Relaxed surfaces of As5In6Te2K (P-4m2)

Miller indices refer to the conventional cell with roughly a = 4.3 Å, c = 22.9 Å. A slab's termination, or an adsorbate's site, needn't be the most stable one. Unless it was free, the lattice is the bulk crystal's, which may come from another functional.

A (001) slab (5 As, 6 In, 1 K and 2 Te atoms), relaxed in r2SCAN with the first 8 atoms held:
14
Lattice="4.3396 0 0 0 4.3396 0 0 0 36.3825" pbc="T T F"
As 0 0 13.152
In 2.17 0 14.67
As 2.17 2.17 16.189
In 0 2.17 17.708
As 0 0 19.228
In 2.17 0 20.747
As 2.17 2.17 22.266
In 0 2.17 23.786
K 0 0 8.264
Te 2.17 2.17 9.774
In 0 2.17 11.666
As 0 0 25.28
In 2.17 0 26.837
Te 2.17 2.17 28.572
